Relaxed structures from a DFT study of the gas-phase ligand exchange WF6 + Al(N(CH3)2)3 → W(N(CH3)2)F5 + Al(N(CH3)2)2F

They can include metastable forms and fragments. Learned potentials proposed many of the starting structures.

A free molecule (2 C, 5 F, 6 H, 1 N and 1 W atoms, singlet), relaxed in ωB97X-D3(BJ):
15
pbc="F F F"
W 0.849 -1.262 0.011
C 0.062 1.467 -0.864
H 0.234 2.365 -0.248
H 0.951 1.283 -1.478
H -0.798 1.65 -1.53
N -0.217 0.324 -0.002
C -1.388 0.506 0.848
H -1.241 1.381 1.501
H -2.281 0.673 0.222
H -1.556 -0.379 1.473
F 2.412 -0.261 -0.009
F 0.822 -1.315 1.866
F 1.897 -2.82 0.023
F -0.668 -2.333 0.033
F 0.922 -1.279 -1.845

The products' complex (1 Al, 6 C, 6 F, 18 H, 3 N and 1 W atoms, singlet), relaxed in ωB97X-D3(BJ):
35
pbc="F F F"
W -0.047 0.554 -2.594
F -0.264 0.852 -4.419
F 0.63 -1.005 -3.341
F 1.622 1.396 -2.595
F -1.104 2.071 -2.654
F 0.906 -0.578 -1.062
F -0.056 1.483 -0.644
Al 0.726 0.33 0.482
C -2.929 0.13 -1.802
H -3.224 -0.114 -0.771
H -2.936 1.215 -1.938
H -3.656 -0.325 -2.494
N -1.606 -0.436 -2.087
C -1.56 -1.849 -1.693
H -1.556 -1.918 -0.592
H -2.455 -2.355 -2.086
H -0.664 -2.336 -2.088
C -0.258 -1.29 2.558
H -0.931 -2.166 2.462
H -0.367 -0.909 3.594
H 0.777 -1.654 2.45
N -0.551 -0.271 1.568
C -1.883 0.27 1.71
H -2.667 -0.503 1.561
H -2.059 1.076 0.982
H -2.051 0.696 2.72
C 2.602 0.933 2.502
H 1.67 0.871 3.086
H 3.322 0.213 2.939
H 3.024 1.947 2.653
N 2.349 0.656 1.102
C 3.548 0.737 0.291
H 4.315 0.011 0.627
H 4.007 1.744 0.336
H 3.325 0.523 -0.765

An intermediate (1 Al, 6 C, 6 F, 18 H, 3 N and 1 W atoms, singlet), relaxed in ωB97X-D3(BJ):
35
pbc="F F F"
W 2.33 -0.949 -1.407
F 3.618 -0.769 -2.732
F 0.305 -1.567 -1.144
F 2.524 -2.125 0.009
F 2.087 -2.524 -2.351
F 1.387 0.181 -2.515
F 3.744 -0.091 -0.554
Al -0.49 -0.347 -0.103
C -0.455 -2.163 2.111
H -0.16 -1.862 3.138
H -1.114 -3.047 2.211
H 0.451 -2.503 1.586
N -1.114 -1.096 1.386
C -2.411 -0.772 1.947
H -3.063 -1.666 2.006
H -2.931 -0.03 1.323
H -2.333 -0.36 2.973
C 1.44 1.769 -0.301
H 2.491 2.093 -0.356
H 0.933 1.962 -1.251
H 0.937 2.359 0.479
N 1.354 0.332 0.061
C 1.873 0.195 1.444
H 1.877 -0.85 1.761
H 1.213 0.756 2.122
H 2.894 0.597 1.517
C -1.732 0.713 -2.466
H -1.267 1.564 -3.005
H -1.31 -0.212 -2.887
H -2.813 0.725 -2.709
N -1.506 0.781 -1.038
C -2.07 1.972 -0.442
H -1.65 2.902 -0.883
H -3.17 2.025 -0.57
H -1.869 2.008 0.642
